Relaxed crystal structures

Ag2CrO2 (P-3m1), relaxed in r2SCAN+U:
{"group": "P-3m1", "cell": {"a": 2.952, "c": 8.665}, "sites": [["Ag", "2d", "1/3", "2/3", 0.3692], ["Cr", "1a", 0, 0, 0], ["O", "2d", "1/3", "2/3", 0.1154]]}

Ag2CrO2 (P-3m1), relaxed in HSE06:
{"group": "P-3m1", "cell": {"a": 2.964, "c": 8.653}, "sites": [["Ag", "2d", "1/3", "2/3", 0.3669], ["Cr", "1a", 0, 0, 0], ["O", "2d", "1/3", "2/3", 0.1144]]}

NaLiCrO4 (Cmcm), relaxed in r2SCAN+U:
{"group": "Cmcm", "cell": {"a": 6.067, "b": 8.996, "c": 6.339}, "sites": [["Na", "4a", 0, 0, 0], ["Li", "4c", 0, 0.3454, 0.25], ["Cr", "4c", 0, 0.6351, 0.25], ["O", "8f", 0, 0.2622, 0.5372], ["O", "8g", 0.2147, 0.5227, 0.25]]}
